Relaxed point defects in MgIn2P4S12 (P2)

Each is one defect in a periodic cell, named by the atoms that it adds and removes. Nearby atoms may have rearranged, and its site needn't be the most stable one. Unless it was free, the lattice is the bulk crystal's, which may come from another functional.

S in place of one Mg atom (In6Mg2P12S37, charge -4), loosely relaxed in r2SCAN+rVV10:
57
Lattice="8.0347 0 -6.5679 0 10.5349 0 10.1914 0 6.5662" pbc="T T T"
S 8.512 5.692 -5.637
P 7.998 0.133 -5.519
S 8.903 1.857 -5
S 8.978 9.005 -4.939
S 9.753 4.793 -4.304
S 5.06 1.548 -1.774
S 8.003 0.004 -1.748
S 14.08 0.062 -1.693
S 11.114 1.673 -1.667
S 8.142 6.963 -1.659
S 5.106 8.747 -1.729
S 8.255 3.566 -1.627
S 14.163 3.62 -1.592
S 14.085 7.059 -1.612
S 11.176 8.86 -1.625
S 11.118 5.345 -1.516
S 4.893 5.154 -1.416
P 6.059 10.46 -1.201
P 12.169 0.06 -1.123
P 9.117 5.263 -1.085
P 15.09 5.33 -1.112
P 2.74 5.488 -1.041
In 2.782 8.707 -0.201
Mg 5.988 6.932 -0.072
In 6.05 3.269 -0.008
In 12.136 3.411 0.045
In 15.322 8.902 -0.049
In 9.074 8.967 -0.041
Mg 12.161 7.094 0.06
P 6.02 10.452 1.024
P 12.113 0.05 1.096
P 3.471 4.93 1.14
P 9.146 5.322 1.111
P 15.129 5.334 1.112
S 4.015 6.985 1.476
S 7.023 8.712 1.51
S 4.1 10.437 1.535
S 10.176 0.082 1.622
S 16.238 0.113 1.593
S 7.168 1.44 1.607
S 15.996 3.634 1.624
S 7.216 5.329 1.632
S 13.126 5.302 1.594
S 10.118 7.071 1.587
S 13.143 8.905 1.602
S 13.113 1.675 1.695
S 10.068 3.652 1.704
S 15.898 7.082 1.744
S 4.585 3.535 2.1
S 12.289 7.17 4.446
S 12.157 3.75 4.742
S 8.9 5.409 4.744
S 9.093 1.71 4.804
S 12.091 0.179 4.884
S 9.247 8.889 4.877
P 10.153 0.094 5.388
In 10.117 3.546 6.315

S in place of one Mg atom (In6Mg2P12S37, charge +1, atomic moments summing to 0.7 μB), loosely relaxed in r2SCAN+rVV10:
57
Lattice="8.0347 0 -6.5679 0 10.5349 0 10.1914 0 6.5662" pbc="T T T"
In 8.273 3.244 -6.387
P 7.996 10.446 -5.462
S 8.922 8.682 -4.967
S 6.02 3.575 -4.873
S 6.073 10.524 -4.898
S 9.089 1.448 -4.771
S 9.26 5.049 -4.737
S 13.998 0.168 -1.828
S 5.06 1.6 -1.722
S 11.039 1.683 -1.703
S 8.181 3.571 -1.655
S 14.25 3.628 -1.73
S 11.15 8.85 -1.662
S 7.985 10.522 -1.711
S 2.085 3.55 -1.634
S 4.992 5.249 -1.603
S 11.086 5.289 -1.596
S 2.031 6.915 -1.603
S 8.137 6.973 -1.612
S 14.194 7.041 -1.623
S 5.079 8.763 -1.639
P 12.1 0.07 -1.175
P 3.016 5.218 -1.052
P 9.094 5.252 -1.083
P 15.096 5.297 -1.109
P 6.064 10.501 -1.138
In 15.144 9.197 -0.184
In 6.109 3.289 -0.039
In 12.08 3.35 -0.025
S 17.87 6.841 0.027
Mg 6.075 6.985 0.015
Mg 12.139 7.064 -0.008
In 2.984 8.853 -0.019
In 9.094 8.981 0.004
P 12.129 0.063 1.057
P 15.224 5.164 1.081
P 9.169 5.279 1.121
P 6.022 10.506 1.088
P 3.144 5.175 1.164
S 16.264 6.992 1.455
S 13.167 8.873 1.527
S 13.181 1.679 1.614
S 7.202 5.254 1.638
S 4.025 6.954 1.646
S 10.113 7.037 1.604
S 7.033 8.79 1.615
S 4.093 10.512 1.639
S 10.226 0.071 1.67
S 7.074 1.582 1.662
S 4.144 3.537 1.699
S 13.307 5.326 1.677
S 10.148 3.658 1.75
S 9.099 9.025 4.729
S 12.127 0.009 4.882
S 9.231 1.764 5.001
S 9.118 5.375 5.048
P 10.207 0.057 5.428

S in place of one Mg atom (In6Mg2P12S37, charge -1, atomic moments summing to 0.7 μB), relaxed in r2SCAN+rVV10:
57
Lattice="8.0347 0 -6.5679 0 10.5349 0 10.1914 0 6.5662" pbc="T T T"
In 8.105 3.601 -6.422
P 8.057 0.063 -5.563
S 9.018 1.704 -4.907
S 5.957 3.509 -4.857
S 9.182 5.398 -4.88
S 8.996 8.925 -4.94
S 5.827 6.844 -4.667
S 2.163 0.11 -1.68
S 11.267 1.52 -1.737
S 5.155 1.616 -1.709
S 2.238 7.018 -1.715
S 8.062 10.524 -1.698
S 8.145 3.529 -1.646
S 14.204 3.467 -1.612
S 2.052 3.676 -1.645
S 5.065 5.185 -1.559
S 11.058 5.196 -1.581
S 8.154 6.935 -1.61
S 11.222 8.71 -1.577
S 5.137 8.799 -1.626
S 14.193 10.346 -1.589
S 14.078 6.856 -1.518
P 9.08 5.184 -1.081
P 3.062 5.297 -1.091
P 12.256 10.427 -1.095
P 6.14 10.51 -1.123
P 15.093 5.153 -1.019
In 12.134 3.25 0.007
Mg 6.081 6.976 -0.02
In 2.967 8.84 0.014
In 9.12 8.901 -0.026
In 6.051 3.304 0.051
Mg 12.111 6.898 0.103
In 15.168 8.666 0.212
P 9.122 5.201 1.122
P 3.075 5.27 1.124
P 6.058 10.508 1.104
P 12.135 10.493 1.121
P 15.17 5.169 1.206
S 10.182 0.113 1.539
S 16.289 0.093 1.46
S 7.154 5.237 1.647
S 4.077 6.989 1.63
S 7.058 8.772 1.599
S 7.086 1.585 1.714
S 13.165 1.566 1.704
S 10.06 3.546 1.7
S 4.01 3.588 1.696
S 13.16 5.104 1.656
S 10.062 6.951 1.651
S 13.029 8.748 1.737
S 4.143 10.518 1.657
S 9.169 9.46 4.343
S 9.462 1.957 4.802
S 8.988 5.213 4.923
P 10.427 0.297 5.318
S 9.329 7.916 5.631

S in place of one In atom (In5Mg3P12S37, charge +1), loosely relaxed in r2SCAN+rVV10:
57
Lattice="8.0347 0 -6.5679 0 10.5349 0 10.1914 0 6.5662" pbc="T T T"
P 8.047 0.043 -5.414
S 9.174 8.869 -5.022
S 9.125 5.28 -4.94
S 6.135 10.474 -4.853
S 9.029 1.678 -4.843
S 14.114 0.005 -1.675
S 11.169 1.61 -1.719
S 5.089 1.676 -1.743
S 8.114 3.572 -1.665
S 14.213 3.565 -1.681
S 7.983 10.477 -1.726
S 4.982 5.277 -1.632
S 11.037 5.253 -1.625
S 2.075 7.016 -1.631
S 8.107 6.983 -1.591
S 14.217 6.969 -1.629
S 11.193 8.796 -1.632
S 4.946 8.868 -1.567
S 2.109 10.515 -1.446
P 6.069 0.041 -1.169
P 9.063 5.23 -1.09
P 15.165 5.222 -1.118
P 3.002 5.28 -1.103
P 12.182 10.527 -1.117
In 12.148 3.329 -0.004
In 0.023 3.393 0.006
In 6.048 3.391 -0.014
Mg 0.055 6.981 -0.026
Mg 6.018 6.988 0.015
Mg 12.152 6.982 0
In 9.125 8.896 0.003
In 15.176 8.898 -0.016
S 3.042 9.072 -0.004
P 6.016 10.502 1.033
P 9.134 5.224 1.11
P 15.239 5.231 1.083
P 3.07 5.282 1.1
P 12.121 10.528 1.108
S 3.967 10.521 1.435
S 7.157 5.243 1.641
S 13.266 5.253 1.621
S 3.998 7.019 1.623
S 10.082 6.972 1.621
S 16.193 6.986 1.579
S 6.98 8.809 1.618
S 13.115 8.801 1.627
S 10.188 0.002 1.665
S 13.132 1.614 1.707
S 4.021 3.63 1.69
S 10.084 3.568 1.676
S 16.188 3.575 1.662
S 6.829 1.615 1.785
S 9.435 1.615 4.771
S 12.242 3.625 4.876
S 9.106 5.238 4.913
S 9.289 8.805 4.942
P 10.252 10.502 5.518

S in place of one In atom (In5Mg3P12S37, charge -1), loosely relaxed in r2SCAN+rVV10:
57
Lattice="8.0347 0 -6.5679 0 10.5349 0 10.1914 0 6.5662" pbc="T T T"
P 8.084 10.5 -5.292
S 8.896 8.594 -5.015
S 6.104 0.04 -4.902
S 9.154 5.222 -4.937
S 9.158 1.314 -4.441
S 2.271 3.427 -1.765
S 14.121 3.72 -1.786
S 5.101 1.608 -1.67
S 8.087 3.612 -1.704
S 4.947 5.222 -1.7
S 14.08 0.095 -1.627
S 11.128 1.699 -1.621
S 11.013 5.294 -1.643
S 8.109 7.012 -1.609
S 14.058 7.119 -1.584
S 5.042 8.797 -1.562
S 11.135 8.894 -1.594
S 2.039 10.474 -1.596
S 7.984 10.498 -1.633
P 15.091 5.375 -1.184
P 12.155 0.072 -1.071
P 3.004 5.259 -1.117
P 9.049 5.261 -1.122
P 6.071 10.504 -1.055
In 6.082 3.322 0.014
In 12.222 3.403 0.001
Mg 6.075 6.986 -0.045
Mg 12.099 7.047 -0.002
In 15.184 8.949 0.028
In 9.092 8.976 0.072
In 3.016 8.901 0.182
P 15.202 5.214 1.027
P 3.029 5.216 1.093
P 9.123 5.251 1.082
P 12.118 0.044 1.154
P 6.038 10.523 1.168
S 4.01 3.56 1.63
S 16.125 3.607 1.564
S 7.142 5.268 1.588
S 13.195 5.314 1.564
S 4.087 6.928 1.578
S 10.067 7.001 1.603
S 16.131 6.983 1.557
S 10.192 0.081 1.726
S 7.094 1.607 1.709
S 13.168 1.656 1.71
S 10.076 3.608 1.661
S 7.014 8.782 1.669
S 13.075 8.839 1.656
S 4.121 0.068 1.753
S 8.916 5.537 4.696
S 9.528 1.856 4.888
S 12.193 6.928 4.915
S 9.207 8.974 4.91
P 10.331 0.007 5.577
S 10.708 3.08 5.996
Mg 10.11 6.818 6.51

S in place of one In atom (In5Mg3P12S37, charge -3), loosely relaxed in r2SCAN+rVV10:
57
Lattice="8.0347 0 -6.5679 0 10.5349 0 10.1914 0 6.5662" pbc="T T T"
P 8.025 10.46 -5.515
S 9.066 5.147 -4.961
S 9.046 1.566 -4.927
S 8.931 8.793 -4.9
S 5.632 8.733 -2.145
S 14.079 0.02 -1.677
S 11.132 1.6 -1.703
S 2.081 3.535 -1.667
S 14.193 3.599 -1.693
S 8.104 6.915 -1.693
S 11.2 8.778 -1.679
S 5.047 1.65 -1.63
S 8.167 3.543 -1.634
S 11.076 5.221 -1.586
S 2.128 6.964 -1.555
S 14.195 6.983 -1.579
S 7.968 0.265 -1.505
S 4.975 5.285 -1.49
P 9.071 5.233 -1.105
P 15.16 5.242 -1.098
P 5.925 10.433 -1.067
P 12.159 10.51 -1.133
P 2.963 5.229 -1.038
In 8.988 8.935 -0.222
In 0.031 3.258 -0.025
In 6.054 3.339 0.049
In 12.118 3.333 -0.008
Mg 12.128 6.998 0.001
Mg 0.147 7.068 0.01
Mg 5.448 7.401 -0.001
In 15.238 8.968 0.037
S 3.919 9.487 0.096
P 15.215 5.226 1.1
P 9.112 5.264 1.095
P 12.074 10.507 1.088
P 6.203 0.077 1.174
P 3.053 5.119 1.179
S 10.051 7.028 1.54
S 16.264 0.137 1.581
S 3.909 3.359 1.624
S 7.153 5.301 1.616
S 13.23 5.258 1.615
S 16.191 6.944 1.603
S 7.055 8.786 1.605
S 13.11 8.798 1.596
S 10.153 10.478 1.588
S 13.099 1.608 1.654
S 10.11 3.638 1.712
S 16.115 3.556 1.673
S 4.232 0.073 1.774
S 7.205 1.687 1.783
S 3.964 6.714 1.921
S 11.987 10.531 4.608
S 9.053 1.619 4.941
S 9.166 8.777 4.949
S 9.096 5.269 4.96
P 10.221 0 5.364

S in place of one In atom (In5Mg3P12S37, charge -5), loosely relaxed in r2SCAN+rVV10:
57
Lattice="8.0347 0 -6.5679 0 10.5349 0 10.1914 0 6.5662" pbc="T T T"
Mg 8.031 6.685 -6.547
P 7.997 0.001 -5.501
S 8.898 8.71 -4.974
S 6.052 6.874 -4.945
S 8.996 1.523 -4.829
S 9.288 5.344 -4.776
S 14.606 3.523 -2.064
S 7.999 0.099 -1.706
S 11.153 1.542 -1.704
S 5.054 1.686 -1.654
S 8.089 3.675 -1.725
S 10.953 5.415 -1.728
S 14.128 0.008 -1.647
S 2.153 3.581 -1.581
S 8.028 7.077 -1.623
S 11.259 8.735 -1.627
S 5.076 8.879 -1.613
S 5.034 5.346 -1.548
S 14.174 6.788 -1.457
S 2.096 6.972 -1.501
P 6.083 0.052 -1.122
P 9.054 5.335 -1.145
P 12.195 10.516 -1.106
P 15.532 4.926 -1.021
P 3.033 5.202 -1.038
In 12.557 3.405 -0.106
In 15.214 8.716 -0.121
In 9.17 8.965 -0.108
In 6.081 3.451 0.011
Mg 12.183 6.856 0.039
Mg 6.07 7.103 -0.007
In 2.937 8.94 0.105
S 17.068 3.773 0.255
P 6.051 0.058 1.097
P 9.112 5.26 1.066
P 12.165 10.478 1.125
P 3.124 5.315 1.173
P 14.963 5.286 1.229
S 10.062 7.021 1.529
S 7.097 1.676 1.643
S 9.976 3.622 1.635
S 7.126 5.389 1.557
S 4.134 7.078 1.613
S 13.08 8.709 1.59
S 7.07 8.887 1.599
S 10.202 10.506 1.615
S 16.221 10.463 1.554
S 4.134 0.111 1.675
S 4.131 3.682 1.762
S 13.149 1.464 1.861
S 15.833 3.514 1.876
S 13.219 5.657 2.101
S 9.191 1.412 4.592
S 9.135 5.628 4.589
S 12.16 10.482 4.929
S 9.342 8.638 4.98
P 10.173 10.492 5.39

S in place of one In atom (In5Mg3P12S37, charge -2, atomic moments summing to 0.6 μB), loosely relaxed in r2SCAN+rVV10:
57
Lattice="8.0347 0 -6.5679 0 10.5349 0 10.1914 0 6.5662" pbc="T T T"
P 7.93 10.476 -5.425
S 9.128 5.198 -4.951
S 9.005 1.559 -4.85
S 8.564 8.738 -4.685
S 5.49 8.8 -1.972
S 5.094 1.609 -1.73
S 11.168 1.613 -1.702
S 2.069 3.543 -1.67
S 8.141 3.584 -1.698
S 14.205 3.587 -1.695
S 11.209 8.785 -1.675
S 14.096 10.53 -1.689
S 8.144 0.259 -1.566
S 4.961 5.241 -1.61
S 11.063 5.245 -1.627
S 2.121 6.992 -1.562
S 8.09 6.953 -1.646
S 14.219 6.978 -1.588
P 6.169 10.515 -1.23
P 2.961 5.245 -1.084
P 9.075 5.239 -1.12
P 15.173 5.232 -1.098
P 12.184 10.515 -1.126
Mg 5.826 7.133 -0.071
In 9.074 8.913 -0.132
In 0.042 3.273 0.013
In 6.032 3.345 -0.033
In 12.149 3.331 -0.008
Mg 12.151 6.99 -0.016
Mg 0.14 7.067 0.021
In 15.243 8.941 0.059
S 3.303 9.477 0.444
P 6.152 0.035 1.034
P 3.096 5.173 1.123
P 9.117 5.241 1.078
P 15.205 5.225 1.101
P 12.092 10.503 1.102
S 16.155 0.257 1.515
S 3.961 3.424 1.602
S 13.213 5.241 1.605
S 7.142 5.295 1.577
S 16.184 6.941 1.619
S 10.066 6.994 1.556
S 7.02 8.792 1.566
S 13.101 8.783 1.612
S 10.17 10.488 1.639
S 4.189 0.146 1.732
S 13.084 1.608 1.698
S 7.135 1.655 1.663
S 10.081 3.6 1.678
S 16.132 3.569 1.682
S 4.067 6.795 1.754
S 12.095 10.491 4.794
S 9.173 1.609 4.908
S 9.11 5.251 4.965
S 9.204 8.782 4.967
P 10.255 10.514 5.453

S in place of one P atom (In6Mg3P11S37, charge +3), loosely relaxed in r2SCAN+rVV10:
57
Lattice="8.0347 0 -6.5679 0 10.5349 0 10.1914 0 6.5662" pbc="T T T"
S 6.067 0.244 -4.909
S 6.034 3.647 -4.874
S 9.119 5.314 -4.891
S 9.141 1.614 -4.783
S 8.956 8.826 -4.771
S 7.987 0.044 -4.606
S 8.023 0.075 -1.657
S 5.039 1.638 -1.692
S 11.173 1.603 -1.683
S 14.224 3.541 -1.666
S 8.126 3.572 -1.672
S 14.158 6.943 -1.662
S 5.138 8.802 -1.665
S 14.122 10.528 -1.661
S 11.063 5.225 -1.611
S 4.952 5.263 -1.622
S 2.027 7.037 -1.555
S 8.151 6.976 -1.59
S 11.19 8.785 -1.606
S 1.951 0.231 -1.49
P 6.071 0.021 -1.126
P 9.089 5.217 -1.082
P 15.134 5.22 -1.13
P 3 5.273 -1.055
P 12.177 10.515 -1.098
In 15.072 8.813 -0.055
In 6.09 3.343 0.015
In 12.14 3.32 0.018
In 18.204 3.503 -0.01
Mg 6.112 6.973 0.007
Mg 12.118 6.95 0.022
Mg 18.211 6.96 -0.005
In 3.139 8.855 0.007
In 9.151 8.881 0.036
P 9.141 5.212 1.124
P 15.217 5.268 1.075
P 6.081 10.533 1.109
P 12.163 10.527 1.137
P 3.066 5.248 1.153
S 4.129 0.016 1.645
S 7.16 5.233 1.646
S 16.186 7.045 1.553
S 7.056 8.804 1.619
S 10.226 0.061 1.674
S 7.066 1.625 1.712
S 13.23 1.598 1.696
S 3.961 3.554 1.688
S 10.101 3.561 1.716
S 13.272 5.249 1.656
S 4.032 6.983 1.666
S 10.096 6.952 1.657
S 13.121 8.786 1.666
S 12.199 3.629 4.918
S 9.081 5.29 4.903
S 9.279 8.818 4.911
P 10.207 0.044 5.003
S 9.047 1.612 4.983

S in place of one P atom (In6Mg3P11S37, charge -1), loosely relaxed in r2SCAN+rVV10:
57
Lattice="8.0347 0 -6.5679 0 10.5349 0 10.1914 0 6.5662" pbc="T T T"
Mg 7.974 6.875 -6.508
P 8.023 10.458 -5.418
S 8.69 5.065 -5.031
S 8.986 8.721 -4.911
S 6.079 10.5 -4.912
S 9.016 1.55 -4.849
S 8.05 0.057 -1.756
S 5.117 1.66 -1.771
S 14.116 0.047 -1.698
S 11.154 1.644 -1.703
S 8.128 3.613 -1.714
S 14.13 3.599 -1.74
S 11.047 5.271 -1.671
S 8.145 7.015 -1.667
S 14.17 6.993 -1.656
S 11.201 8.839 -1.677
S 5.132 8.857 -1.671
S 1.985 10.459 -1.624
S 2.157 3.539 -1.452
S 4.94 5.291 -1.493
S 2.066 6.928 -1.418
P 6.126 0.038 -1.18
P 12.193 0.027 -1.141
P 15.101 5.235 -1.145
P 9.077 5.266 -1.145
P 3 5.218 -0.832
In 6.085 3.366 -0.054
Mg 12.13 7.021 -0.062
In 9.132 9.006 -0.075
In 12.145 3.349 -0.002
Mg 6.144 7.08 -0.048
In 15.178 8.909 -0.042
In 18.128 3.291 0.058
In 3.124 8.901 0.139
P 12.13 0.015 1.088
P 6.12 0.086 1.051
P 15.111 5.205 1.063
P 9.151 5.278 1.062
S 3.128 5.25 1.466
S 10.212 0.054 1.642
S 4.201 0.205 1.619
S 7.189 1.691 1.593
S 15.886 3.476 1.631
S 7.193 5.32 1.585
S 13.132 5.295 1.574
S 10.102 7.026 1.55
S 16.045 6.95 1.603
S 4.358 7.237 1.588
S 13.1 8.81 1.586
S 7.137 8.917 1.585
S 13.167 1.624 1.667
S 4.173 3.553 1.712
S 10.085 3.616 1.654
S 9.243 1.576 4.899
S 9.014 5.226 4.874
S 9.248 8.748 4.965
P 10.253 10.469 5.491

S in place of one P atom (In6Mg3P11S37, charge -3), loosely relaxed in r2SCAN+rVV10:
57
Lattice="8.0347 0 -6.5679 0 10.5349 0 10.1914 0 6.5662" pbc="T T T"
P 7.997 10.457 -5.396
S 9.053 5.139 -5.085
S 8.941 8.722 -4.888
S 6.047 10.52 -4.895
S 8.968 1.548 -4.763
S 10.718 4.103 -4.246
S 5.157 1.673 -1.798
S 8.075 0.098 -1.665
S 14.097 3.677 -1.716
S 4.942 5.325 -1.696
S 5.176 8.869 -1.708
S 14.119 0.071 -1.623
S 11.18 1.689 -1.619
S 8.215 3.664 -1.61
S 2.109 7.031 -1.602
S 8.148 7.05 -1.556
S 14.151 7.048 -1.568
S 2.005 0.03 -1.505
S 11.207 8.872 -1.549
S 11.088 5.403 -1.44
P 6.118 0.051 -1.157
P 12.205 0.063 -1.051
P 15.125 5.287 -1.114
P 9.093 5.333 -1.003
P 2.998 5.24 -0.774
In 0.267 3.278 -0.08
In 5.998 3.549 -0.081
Mg 5.962 7.024 -0.035
In 15.227 8.898 0.013
In 9.093 9.034 0.04
In 12.155 3.429 0.1
Mg 12.155 7.09 0.125
In 3.136 8.679 0.124
S 3.693 3.097 0.959
P 6.056 0.075 1.074
P 15.229 5.205 1.086
P 12.156 0.062 1.175
P 9.123 5.319 1.192
S 4.131 6.957 1.497
S 7.079 1.702 1.621
S 16.074 3.506 1.573
S 16.236 6.927 1.57
S 7.076 8.884 1.591
S 4.159 0.013 1.664
S 10.237 0.095 1.738
S 13.19 1.679 1.737
S 10.059 3.635 1.725
S 13.258 5.328 1.66
S 7.158 5.385 1.685
S 10.108 7.049 1.7
S 13.139 8.867 1.696
S 12.112 3.793 4.654
S 9.027 5.263 4.879
S 9.248 8.808 4.95
S 9.205 1.591 4.96
P 10.268 10.515 5.522
Mg 10.301 6.967 6.45

S in place of one P atom (In6Mg3P11S37, charge +2, atomic moments summing to 0.7 μB), loosely relaxed in r2SCAN+rVV10:
57
Lattice="8.0347 0 -6.5679 0 10.5349 0 10.1914 0 6.5662" pbc="T T T"
S 9.167 1.615 -4.961
S 6.026 3.636 -4.887
S 9.116 5.287 -4.922
S 8.97 8.783 -4.896
S 7.984 0.044 -4.627
S 14.09 0.004 -1.658
S 5.064 1.625 -1.653
S 11.15 1.612 -1.658
S 8.123 3.583 -1.657
S 14.212 3.562 -1.67
S 1.96 0.205 -1.572
S 11.054 5.24 -1.598
S 4.975 5.261 -1.611
S 2.052 7.024 -1.58
S 8.136 6.984 -1.564
S 14.181 6.966 -1.646
S 5.135 8.809 -1.611
S 11.163 8.793 -1.567
S 8.041 0.083 -1.526
P 6.087 0.012 -1.053
P 9.079 5.23 -1.066
P 15.141 5.231 -1.127
P 3.013 5.264 -1.075
P 12.157 10.521 -1.077
In 6.095 3.331 0.038
In 12.138 3.33 0.024
Mg 6.095 6.978 0.038
Mg 12.13 6.974 0.026
In 3.093 8.877 0.03
In 15.116 8.863 -0.038
In 9.112 8.895 0.091
P 3.064 5.235 1.132
P 9.149 5.216 1.138
P 15.229 5.27 1.075
P 12.168 0.002 1.155
P 6.037 10.527 1.172
S 16.249 0.26 1.494
S 13.277 5.265 1.649
S 16.202 7.036 1.556
S 10.238 0.058 1.73
S 13.232 1.615 1.696
S 3.969 3.554 1.689
S 10.104 3.564 1.72
S 7.169 5.233 1.666
S 4.018 6.968 1.664
S 10.101 6.96 1.666
S 7.021 8.795 1.685
S 13.135 8.796 1.669
S 4.09 10.532 1.704
S 7.031 1.622 1.767
P 10.216 0.024 4.892
S 9.065 1.6 4.896
S 12.224 3.625 4.883
S 9.087 5.272 4.904
S 9.273 8.8 4.859
In 10.189 3.444 6.542
Mg 10.196 6.967 6.542

S in place of one P atom (In6Mg3P11S37, charge -2, atomic moments summing to 0.6 μB), loosely relaxed in r2SCAN+rVV10:
57
Lattice="8.0347 0 -6.5679 0 10.5349 0 10.1914 0 6.5662" pbc="T T T"
P 8.006 10.455 -5.4
S 9.065 5.115 -4.998
S 8.971 8.722 -4.905
S 6.062 10.508 -4.885
S 8.975 1.538 -4.754
S 10.772 4.164 -4.228
S 5.156 1.688 -1.787
S 14.109 3.666 -1.718
S 4.971 5.293 -1.672
S 5.178 8.883 -1.722
S 8.081 0.107 -1.646
S 14.122 0.068 -1.618
S 11.184 1.684 -1.622
S 8.24 3.652 -1.641
S 2.126 7.027 -1.596
S 8.16 7.046 -1.572
S 14.159 7.041 -1.561
S 1.992 0.074 -1.544
S 11.212 8.862 -1.544
S 11.098 5.4 -1.432
P 6.126 0.056 -1.158
P 15.128 5.278 -1.111
P 12.207 0.057 -1.046
P 9.104 5.328 -1.011
P 3.06 5.301 -0.719
In 6.085 3.492 -0.099
Mg 6.002 7.03 -0.075
In 0.173 3.285 -0.016
In 3.105 8.772 0.038
In 15.229 8.901 0.013
In 9.096 9.014 0.045
In 12.166 3.409 0.097
Mg 12.158 7.087 0.145
S 3.66 3.202 0.862
P 6.035 0.069 1.072
P 15.23 5.203 1.089
P 12.146 0.053 1.181
P 9.117 5.302 1.187
S 4.029 6.862 1.314
S 7.047 1.705 1.637
S 16.079 3.496 1.584
S 16.248 6.916 1.578
S 7.034 8.874 1.596
S 4.128 0.019 1.65
S 10.222 0.075 1.74
S 10.061 3.632 1.737
S 13.264 5.31 1.675
S 7.134 5.35 1.656
S 10.072 7.042 1.708
S 13.14 8.863 1.704
S 13.163 1.675 1.762
S 12.104 3.861 4.776
S 9.042 5.25 4.899
S 9.257 8.808 4.947
S 9.197 1.602 4.953
P 10.257 10.527 5.513
Mg 10.3 6.962 6.458

S in place of one P atom (In6Mg3P11S37, charge -4, atomic moments summing to 0.7 μB), loosely relaxed in r2SCAN+rVV10:
57
Lattice="8.0347 0 -6.5679 0 10.5349 0 10.1914 0 6.5662" pbc="T T T"
P 7.994 10.481 -5.394
S 9.088 5.17 -5.057
S 6.045 0.004 -4.896
S 8.956 8.756 -4.876
S 8.958 1.579 -4.77
S 10.749 4.107 -4.236
S 5.168 1.698 -1.79
S 14.194 3.698 -1.815
S 8.08 0.112 -1.664
S 11.158 1.545 -1.731
S 4.936 5.329 -1.696
S 5.163 8.898 -1.713
S 14.123 0.026 -1.617
S 8.188 3.677 -1.591
S 2.11 7.039 -1.602
S 14.17 7.045 -1.571
S 2.005 0.047 -1.501
S 11.018 5.447 -1.473
S 8.077 7.057 -1.544
S 11.23 8.765 -1.535
P 6.124 0.071 -1.158
P 15.157 5.286 -1.15
P 12.193 10.529 -1.073
P 9.066 5.357 -0.98
P 2.994 5.242 -0.775
In 0.207 3.34 -0.064
In 6.012 3.579 -0.056
Mg 0.13 6.994 -0.097
Mg 5.936 7.048 -0.036
In 15.218 8.877 0.035
In 9.11 9.003 0.017
In 12.149 3.343 0.101
Mg 12.153 7.008 0.129
In 3.126 8.712 0.112
S 3.707 3.099 0.955
P 6.063 0.087 1.071
P 15.244 5.228 1.059
P 9.068 5.321 1.223
P 12.184 10.533 1.172
S 16.097 3.515 1.541
S 4.103 7 1.496
S 7.093 1.709 1.622
S 16.302 6.929 1.556
S 7.074 8.899 1.579
S 4.167 0.027 1.66
S 10.251 0.068 1.711
S 13.326 5.368 1.704
S 7.082 5.451 1.671
S 10.079 7.05 1.701
S 13.12 8.764 1.679
S 13.25 1.53 1.814
S 9.941 3.665 1.819
S 12.106 3.789 4.674
S 9.207 1.606 4.948
S 9.083 5.327 4.895
S 9.26 8.825 4.96
P 10.264 0.001 5.525
